Relaxed surfaces of TlBi (P21/m)

Miller indices refer to the conventional cell with roughly a = 6.8 Å, b = 5.7 Å, c = 6.7 Å, beta = 91.7°. A slab's termination, or an adsorbate's site, needn't be the most stable one. Unless it was free, the lattice is the bulk crystal's, which may come from another functional.

A (001) slab (8 Bi and 8 Tl atoms), relaxed in r2SCAN:
16
Lattice="5.6955 0 0 0 6.821 0 0 0 26.2472" pbc="T T F"
Tl 1.424 1.823 7.522
Tl 1.424 5.243 7.47
Bi 4.272 3.676 8.932
Bi 4.272 6.815 8.964
Bi 1.424 3.407 10.529
Bi 1.424 0.231 10.556
Tl 4.272 4.922 12.13
Tl 4.272 1.506 12.305
Tl 1.424 5.65 13.942
Tl 1.424 2.233 14.117
Bi 4.272 0.103 15.691
Bi 4.272 3.749 15.718
Bi 1.424 0.34 17.283
Bi 1.424 3.48 17.315
Tl 4.272 5.332 18.725
Tl 4.272 1.912 18.778

A (010) slab (12 Bi and 12 Tl atoms), relaxed in r2SCAN:
24
Lattice="6.821 0 0 0.1672 6.7104 0 0 0 28.6988" pbc="T T F"
Tl 1.813 1.303 6.902
Tl 5.235 0.777 7.178
Bi 0.201 4.276 7.258
Bi 3.298 4.311 7.389
Bi 6.708 2.53 9.773
Bi 3.558 2.475 9.857
Tl 1.484 5.991 9.898
Tl 4.906 5.664 10.196
Bi 3.339 4.022 12.892
Tl 2.157 0.798 12.978
Tl 5.583 0.945 12.956
Bi 0.256 4.128 12.979
Bi 6.732 2.582 15.72
Tl 1.406 5.765 15.743
Tl 4.831 5.913 15.72
Bi 3.649 2.689 15.807
Tl 2.082 1.046 18.503
Tl 5.504 0.72 18.801
Bi 3.431 4.236 18.842
Bi 0.28 4.181 18.926
Bi 3.69 2.399 21.31
Bi 6.787 2.434 21.441
Tl 1.753 5.934 21.521
Tl 5.175 5.407 21.797
